Relaxed structures from a DFT study of the midpoint of the slip by 1/6[11-2] on (111) in a random fcc Cu0.5Pd0.5 alloy

They can include metastable forms and reference structures, such as a clean host or a free molecule. Learned potentials proposed many of the starting structures, and made any amorphous part.

The alloy (36 Cu and 36 Pd atoms), relaxed in r2SCAN with the slip held at 50% of its length:
72
Lattice="7.9801 -4.6073 0 0 9.2146 0 0.665 0.3839 13.0996" pbc="T T T"
Cu 1.339 0.723 1.009
Cu 3.932 0.726 1.097
Pd 6.629 0.725 1.085
Pd 0.09 2.995 1.114
Cu 2.67 3.043 1.081
Cu 5.265 3.044 1.062
Pd 7.943 3.077 1.109
Pd 6.591 5.313 1.141
Cu 3.984 5.376 1.053
Cu 2.649 7.72 1.107
Pd 5.235 -1.549 1.172
Pd 1.399 5.398 1.159
Cu 3.958 -0.742 3.248
Pd 2.578 1.543 3.16
Pd 5.306 1.548 3.239
Pd 4.004 3.945 3.156
Cu 2.697 6.182 3.243
Cu 7.941 -3.101 3.303
Cu 7.988 1.516 3.296
Cu 6.662 3.823 3.281
Cu 5.341 6.146 3.264
Pd 1.324 8.379 3.259
Pd 6.617 -0.814 3.414
Pd 1.317 3.896 3.4
Pd 4.014 6.943 5.323
Pd 2.682 0.041 5.429
Pd 6.765 2.218 5.445
Pd 3.945 2.364 5.426
Pd 5.374 4.65 5.392
Cu 1.358 6.84 5.422
Cu 6.708 -2.297 5.481
Cu 5.347 0.031 5.482
Cu 8.001 -0.04 5.543
Cu 1.273 2.33 5.461
Pd 8.012 4.648 5.498
Cu 2.623 4.655 5.462
Pd 5.394 -1.511 7.573
Cu 7.954 -1.508 7.584
Cu 1.325 0.763 7.611
Cu 6.703 0.783 7.623
Cu 8.007 3.049 7.62
Pd 2.494 3.072 7.63
Pd 5.401 3.064 7.618
Cu 1.254 5.386 7.591
Pd 3.957 5.369 7.574
Cu 6.708 5.411 7.611
Pd 2.57 7.693 7.602
Pd 4.006 0.79 7.724
Pd 8.138 -3.026 9.721
Cu 8 1.561 9.726
Cu 3.954 -0.739 9.811
Pd 6.683 -0.639 9.795
Cu 5.365 1.54 9.843
Pd 3.953 3.745 9.796
Cu 1.313 3.873 9.824
Pd 6.749 3.85 9.758
Pd 2.581 6.145 9.771
Pd 5.354 6.152 9.808
Cu 1.364 8.491 9.762
Cu 2.707 1.483 9.863
Pd 4.641 -1.852 12.036
Pd 7.35 -1.935 12.025
Cu 0.667 0.39 11.995
Cu 3.287 0.38 12.034
Cu 1.982 2.635 11.975
Pd 7.283 2.629 11.981
Cu 5.986 4.949 12.05
Cu 0.673 4.978 11.966
Pd 1.977 7.373 12.003
Cu 5.964 0.369 12.061
Pd 4.591 2.567 12.092
Pd 3.305 4.934 12.059

The alloy (36 Cu and 36 Pd atoms), relaxed in r2SCAN with the slip held at 50% of its length:
72
Lattice="7.981 -4.6078 0 0 9.2157 0 -0.6651 0.384 13.0877" pbc="T T T"
Pd 5.964 -3.389 1.138
Pd 7.313 3.488 1.122
Pd 6.033 1.139 1.168
Cu 0.686 1.184 1.209
Cu 3.245 1.181 1.244
Cu 1.926 3.437 1.184
Pd 4.505 3.528 1.216
Cu 7.343 -1.187 1.256
Pd 4.596 -1.119 1.296
Cu 0.725 5.742 1.276
Cu 3.23 5.761 1.336
Pd 1.968 -1.133 1.372
Pd 0.789 4.226 3.347
Pd 7.375 -2.716 3.37
Pd 5.957 -0.408 3.433
Cu 1.989 1.868 3.355
Pd 4.527 1.879 3.407
Pd 7.424 1.974 3.406
Cu 3.303 4.242 3.407
Pd 5.953 4.24 3.376
Cu 4.588 6.528 3.411
Cu 0.718 -0.373 3.453
Cu 3.289 -0.413 3.48
Cu 2.056 6.536 3.484
Cu 3.297 -1.89 5.541
Cu 2.047 0.373 5.496
Cu 3.308 2.71 5.53
Pd 4.573 4.974 5.546
Pd 7.397 -4.271 5.616
Pd 5.895 -1.935 5.644
Cu 4.603 0.338 5.579
Pd 7.337 0.381 5.594
Pd 5.91 2.62 5.639
Pd 0.797 2.663 5.613
Cu 2.012 5.032 5.566
Cu 0.732 7.298 5.56
Pd 3.339 1.242 7.634
Pd 2.027 -1.071 7.677
Cu 2.042 3.491 7.743
Cu 4.656 3.494 7.748
Pd 0.702 5.752 7.744
Pd 3.423 5.833 7.743
Pd 7.299 -1.191 7.805
Cu 4.673 -1.09 7.804
Cu 5.997 1.103 7.76
Cu 0.692 1.162 7.774
Pd 7.297 3.437 7.809
Cu 6.007 5.744 7.797
Pd 4.703 1.855 9.84
Cu 4.707 -2.637 9.932
Cu 0.699 -0.367 9.895
Cu 3.334 -0.39 9.871
Cu 5.992 -0.419 9.917
Cu 2.024 1.888 9.852
Cu 7.312 1.862 9.943
Pd 3.36 4.248 9.911
Pd 7.371 -2.721 9.978
Pd 0.696 4.203 9.998
Pd 6.037 4.214 9.992
Pd 1.999 6.601 9.961
Cu 6.011 -1.935 12.044
Pd 4.634 0.303 12.005
Cu 5.916 2.671 12.032
Cu 7.273 -4.133 12.113
Pd 1.902 0.414 12.053
Cu 0.633 2.68 12.144
Pd 3.258 2.705 12.073
Cu 4.702 4.955 12.071
Pd 0.52 7.342 12.122
Pd 7.315 0.334 12.196
Cu 1.993 4.988 12.184
Pd 3.363 7.16 12.154

The alloy (36 Cu and 36 Pd atoms), relaxed in r2SCAN with the slip held at 50% of its length:
72
Lattice="7.981 -4.6078 0 0 9.2157 0 0 -0.768 13.0916" pbc="T T T"
Pd 6.607 -3.783 1.113
Cu 3.892 0.809 1.119
Cu 1.343 0.858 1.132
Cu 0.02 3.046 1.122
Cu 2.612 3.092 1.064
Pd 5.268 -1.498 1.196
Pd 6.674 0.766 1.152
Pd 5.189 3.092 1.17
Cu 1.38 5.302 1.154
Cu 3.923 5.362 1.177
Pd 0.01 7.726 1.223
Pd 2.636 -1.534 1.302
Cu 2.653 0.69 3.337
Pd 1.443 3.08 3.277
Pd 6.644 -1.567 3.385
Pd 0.072 0.715 3.357
Pd 5.176 0.729 3.375
Cu 3.947 3.109 3.39
Pd 6.59 3.094 3.421
Cu 2.713 5.423 3.382
Cu 5.241 5.385 3.371
Pd 0.117 5.455 3.394
Cu 3.981 -1.596 3.488
Cu 1.409 7.675 3.517
Cu 2.733 -0.765 5.501
Cu 3.977 1.559 5.512
Pd 5.228 3.822 5.548
Cu 2.666 3.89 5.511
Cu 3.948 6.163 5.515
Pd 6.556 -3.093 5.612
Cu 5.28 -0.817 5.56
Pd 1.468 1.519 5.585
Pd 6.573 1.463 5.641
Pd 0.018 3.828 5.558
Cu 1.398 6.143 5.555
Pd 0.083 8.407 5.638
Pd 4.024 0.096 7.631
Cu 2.715 2.34 7.708
Cu 5.33 2.346 7.748
Pd 1.359 4.595 7.703
Pd 4.077 4.682 7.718
Pd 2.691 7.005 7.66
Pd 7.953 -2.357 7.783
Cu 5.335 -2.25 7.778
Cu 6.666 -0.058 7.753
Cu 1.363 0.023 7.775
Pd 7.956 2.287 7.819
Cu 6.666 4.59 7.805
Cu 2.691 0.737 9.84
Cu 6.637 -1.582 9.904
Cu 4.009 -1.531 9.857
Pd 5.382 0.713 9.85
Cu 7.978 0.711 9.922
Pd 1.373 3.035 9.939
Pd 4.033 3.106 9.89
Pd 2.661 5.449 9.903
Cu 5.369 5.422 9.911
Cu 1.36 7.7 9.887
Pd 0.042 0.733 9.998
Pd 6.699 3.059 10.029
Pd 5.297 -0.796 12.032
Pd 2.566 -0.743 12.031
Pd 3.916 1.577 12.049
Cu 6.641 -3.104 12.064
Cu 1.293 1.519 12.131
Cu 6.613 1.539 12.115
Pd 0.008 3.759 12.087
Cu 2.655 3.844 12.114
Cu 5.321 3.838 12.096
Cu 7.949 3.856 12.144
Pd 1.241 6.14 12.079
Pd 4.02 6.054 12.082

The alloy (36 Cu and 36 Pd atoms), relaxed in r2SCAN with the slip held at 50% of its length:
72
Lattice="7.981 -4.6078 0 0 9.2157 0 0.6651 0.384 13.0912" pbc="T T T"
Cu 8.003 -1.539 1.138
Cu 1.34 0.823 1.125
Cu 2.602 3.064 1.091
Pd 7.97 3.137 1.089
Cu 1.369 5.368 1.087
Pd 6.626 5.432 1.07
Pd 5.298 -1.527 1.204
Cu 3.922 0.784 1.166
Pd 6.645 0.783 1.189
Pd 5.182 3.101 1.176
Cu 3.919 5.35 1.197
Pd 2.639 7.678 1.204
Cu 2.631 1.479 3.233
Pd 1.458 3.854 3.191
Pd 8.029 -3.082 3.292
Cu 3.922 -0.816 3.335
Pd 8.124 1.595 3.292
Pd 6.637 3.845 3.304
Cu 2.734 6.144 3.328
Cu 5.249 6.132 3.306
Cu 1.399 8.47 3.306
Pd 6.61 -0.788 3.415
Cu 3.992 3.865 3.39
Pd 5.165 1.495 3.467
Cu 3.41 0.402 5.428
Cu 4.626 -1.889 5.457
Pd 2.137 2.666 5.526
Pd 0.657 4.96 5.535
Cu 3.329 5.048 5.505
Pd 5.906 4.99 5.521
Cu 2.032 7.284 5.45
Pd 0.762 0.322 5.566
Pd 7.216 2.604 5.618
Cu 4.651 2.765 5.606
Pd 7.247 -1.958 5.676
Cu 5.937 0.317 5.653
Pd 3.355 -1.068 7.587
Cu 2.021 1.175 7.728
Pd 4.659 1.246 7.66
Cu 3.361 3.497 7.711
Cu 5.998 3.493 7.75
Pd 2.025 5.758 7.664
Pd 4.756 5.83 7.696
Cu 7.346 -3.487 7.799
Cu 6.002 -1.104 7.807
Cu 7.327 1.098 7.752
Pd 0.658 3.416 7.78
Pd 0.644 8.053 7.771
Cu 2.036 -0.355 9.831
Cu 3.342 1.905 9.84
Cu 6.041 -2.657 9.902
Cu 4.667 -0.385 9.851
Cu 7.299 -0.431 9.907
Pd 6.036 1.855 9.854
Pd 2.032 4.209 9.941
Pd 4.696 4.25 9.887
Cu 0.655 6.466 9.881
Pd 3.343 6.603 9.859
Pd 0.711 1.891 9.972
Pd 7.372 4.2 10.001
Cu 7.315 -1.944 12.046
Pd 3.231 0.417 12.003
Pd 5.956 0.351 12.048
Pd 1.912 7.296 11.993
Cu 0.642 0.423 12.084
Cu 1.953 2.681 12.132
Pd 4.576 2.723 12.066
Cu 7.265 2.677 12.089
Pd 0.659 4.922 12.095
Cu 3.321 4.991 12.114
Cu 5.993 4.973 12.081
Pd 4.697 7.188 12.068

The alloy (36 Cu and 36 Pd atoms), relaxed in r2SCAN with the slip held at 50% of its length:
72
Lattice="7.981 -4.6078 0 0 9.2157 0 -0.6651 0.384 13.0896" pbc="T T T"
Pd 6.626 -3.781 1.077
Cu 1.348 0.817 1.126
Cu 3.914 0.787 1.125
Pd 6.656 0.775 1.13
Cu 0.03 3.059 1.124
Cu 2.604 3.069 1.092
Pd 5.194 3.114 1.138
Cu 1.361 5.361 1.105
Pd -0.015 7.745 1.124
Pd 5.285 -1.532 1.161
Cu 3.913 5.36 1.178
Pd 2.634 7.682 1.206
Cu 2.661 1.502 3.24
Pd 1.448 3.842 3.217
Cu 1.401 -0.759 3.321
Cu 3.963 -0.797 3.315
Pd 6.61 -0.812 3.327
Pd 0.068 1.509 3.284
Pd 5.196 1.488 3.336
Cu 3.974 3.875 3.311
Pd 6.592 3.873 3.348
Cu 5.245 6.134 3.312
Pd 0.105 6.188 3.316
Cu 2.724 6.15 3.321
Cu 2.748 -0.008 5.328
Cu 3.946 -2.227 5.394
Cu 3.986 2.343 5.406
Cu 2.632 4.634 5.419
Cu 1.435 6.881 5.417
Pd 6.544 -2.334 5.54
Cu 5.247 -0.015 5.533
Pd 1.462 2.267 5.54
Pd 0.022 4.572 5.471
Pd 0.131 9.138 5.517
Pd 6.591 2.238 5.562
Pd 5.186 4.628 5.558
Pd 2.035 -1.068 7.581
Pd 3.357 1.222 7.575
Pd 3.452 5.768 7.579
Cu 4.689 -1.14 7.702
Cu 5.995 1.097 7.749
Cu 4.679 3.433 7.731
Cu 2.03 3.507 7.707
Pd 0.672 5.794 7.674
Cu 6.01 -3.446 7.829
Pd 7.302 -1.175 7.773
Cu 0.672 1.189 7.769
Pd 7.259 3.51 7.803
Cu 0.707 -0.366 9.842
Cu 3.348 -0.389 9.805
Cu 2.03 1.894 9.804
Pd 4.696 1.858 9.829
Pd 2.023 6.596 9.828
Cu 4.695 -2.648 9.866
Cu 5.96 -0.436 9.88
Cu 7.302 1.865 9.879
Pd 0.711 4.205 9.932
Pd 3.371 4.258 9.856
Pd 7.363 -2.714 9.985
Pd 6.026 4.212 10.025
Cu 5.978 -1.951 12.035
Pd 4.628 0.349 12.009
Pd 1.906 0.418 11.986
Pd 3.243 2.731 12.04
Pd 3.355 7.197 12.038
Pd 0.582 7.29 11.999
Cu 7.297 -4.192 12.1
Pd 7.318 0.301 12.071
Cu 0.632 2.675 12.131
Cu 5.94 2.679 12.076
Cu 1.991 4.995 12.103
Cu 4.651 4.991 12.076

The alloy (36 Cu and 36 Pd atoms), relaxed in r2SCAN with the slip held at 50% of its length:
72
Lattice="7.981 -4.6078 0 0 9.2157 0 0 -0.768 13.0901" pbc="T T T"
Pd 6.608 -3.779 1.026
Cu 1.337 0.818 1.097
Cu 3.911 0.788 1.113
Pd 6.684 0.781 1.116
Cu 0.036 3.059 1.086
Cu 2.596 3.053 1.056
Pd 5.186 3.103 1.085
Pd 7.968 3.152 1.094
Cu 1.372 5.358 1.091
Pd 2.636 -1.537 1.24
Pd 5.29 -1.517 1.182
Cu 3.91 5.352 1.184
Pd 0.05 1.515 3.233
Cu 2.652 1.483 3.228
Pd 1.45 3.85 3.196
Cu 5.243 -3.073 3.299
Cu 1.399 -0.75 3.34
Pd 6.628 -0.794 3.322
Pd 5.185 1.487 3.304
Cu 3.965 3.855 3.266
Pd 6.598 3.86 3.273
Pd 0.131 6.2 3.308
Cu 3.955 -0.809 3.366
Cu 2.73 6.153 3.358
Cu 2.72 -0.021 5.403
Cu 3.971 2.33 5.398
Pd 5.226 4.588 5.434
Cu 2.671 4.658 5.429
Cu 3.954 -2.28 5.467
Pd 6.546 -2.32 5.524
Pd 0.083 -0.041 5.48
Cu 5.268 -0.044 5.474
Pd 6.595 2.239 5.512
Pd 1.454 2.281 5.461
Pd 0.027 4.59 5.482
Cu 1.414 6.923 5.474
Pd 3.999 0.903 7.519
Cu 6.644 -3.879 7.649
Cu 6.67 0.747 7.618
Cu 1.377 0.798 7.617
Cu 2.694 3.132 7.552
Cu 5.369 3.084 7.613
Pd 1.343 5.352 7.629
Pd 7.923 -1.622 7.714
Pd 2.71 -1.466 7.651
Cu 5.327 -1.455 7.707
Pd 4.092 5.389 7.673
Pd 0.003 7.708 7.694
Cu 2.684 0.698 9.79
Pd 5.359 0.668 9.786
Cu 7.968 0.736 9.843
Pd 0.034 0.772 9.842
Pd 4.039 3.129 9.771
Cu 4.027 -1.568 9.881
Cu 6.628 -1.58 9.906
Pd 1.412 3.064 9.879
Cu 5.381 5.416 9.908
Pd 2.667 5.47 9.895
Cu 1.347 7.709 9.885
Pd 6.688 3.038 9.967
Cu 6.66 -3.099 12.001
Pd 5.3 -0.79 12.027
Pd 2.572 -0.742 12.013
Cu 6.6 1.524 12.038
Pd 3.899 1.584 11.976
Pd 0.018 3.759 12.037
Cu 5.312 3.827 12.022
Cu 7.948 3.89 12.032
Pd 1.239 6.142 12.021
Cu 1.282 1.509 12.059
Cu 2.66 3.837 12.091
Pd 4.031 6.041 12.083

The alloy (36 Cu and 36 Pd atoms), relaxed in r2SCAN with the slip held at 50% of its length:
72
Lattice="7.981 -4.6078 0 0 9.2157 0 0.6651 0.384 13.0991" pbc="T T T"
Pd 6.626 5.433 1.017
Cu 8.017 -1.56 1.09
Pd 5.279 -1.537 1.107
Cu 1.345 0.808 1.064
Cu 3.913 0.783 1.093
Pd 6.657 0.781 1.123
Cu 2.588 3.054 1.052
Pd 5.187 3.124 1.105
Pd 7.975 3.144 1.116
Cu 1.374 5.365 1.108
Cu 3.91 5.369 1.118
Pd 2.643 7.689 1.181
Pd 8.05 -3.107 3.228
Cu 2.657 1.494 3.207
Pd 1.442 3.848 3.197
Cu 3.962 -0.799 3.303
Pd 6.615 -0.812 3.291
Pd 5.185 1.498 3.311
Pd 8.093 1.584 3.311
Cu 3.957 3.871 3.254
Pd 6.609 3.86 3.282
Cu 5.245 6.14 3.253
Cu 2.723 6.157 3.308
Cu 1.412 8.458 3.315
Cu 2.727 -0.004 5.35
Cu 5.274 -0.052 5.443
Cu 3.968 2.341 5.404
Pd 5.228 4.588 5.408
Cu 2.662 4.66 5.412
Cu 1.403 6.915 5.438
Cu 3.957 6.95 5.38
Pd 6.561 -2.336 5.494
Pd 7.994 -0.012 5.471
Pd 6.58 2.238 5.544
Pd 1.461 2.278 5.468
Pd 8.076 4.552 5.494
Pd 4.009 0.864 7.492
Pd 2.695 7.766 7.542
Cu 5.338 -1.478 7.639
Cu 1.361 0.784 7.649
Cu 2.701 3.112 7.584
Cu 5.326 3.113 7.626
Pd 1.361 5.375 7.621
Pd 4.074 5.445 7.576
Pd 7.951 -1.592 7.663
Cu 6.67 0.72 7.661
Pd 7.972 3.066 7.726
Cu 6.675 5.339 7.655
Cu 4.032 -0.758 9.708
Cu 2.671 1.54 9.705
Pd 5.338 1.465 9.718
Cu 5.392 6.153 9.719
Cu 6.624 -0.825 9.791
Pd 1.324 3.812 9.825
Pd 3.996 3.855 9.751
Pd 2.733 6.218 9.832
Cu 1.418 8.501 9.807
Pd 8.006 -3.118 9.863
Cu 7.998 1.513 9.88
Pd 6.682 3.804 9.913
Pd 3.235 0.416 11.934
Pd 4.65 7.199 11.925
Cu 8.581 -4.242 12.031
Cu 7.323 -1.922 12.01
Pd 5.997 0.366 11.994
Cu 1.933 2.632 12.044
Pd 4.605 2.732 12.027
Cu 5.971 5.021 12.023
Pd 1.902 7.308 12.039
Cu 7.283 2.69 12.089
Pd 0.712 4.928 12.099
Cu 3.308 4.963 12.09
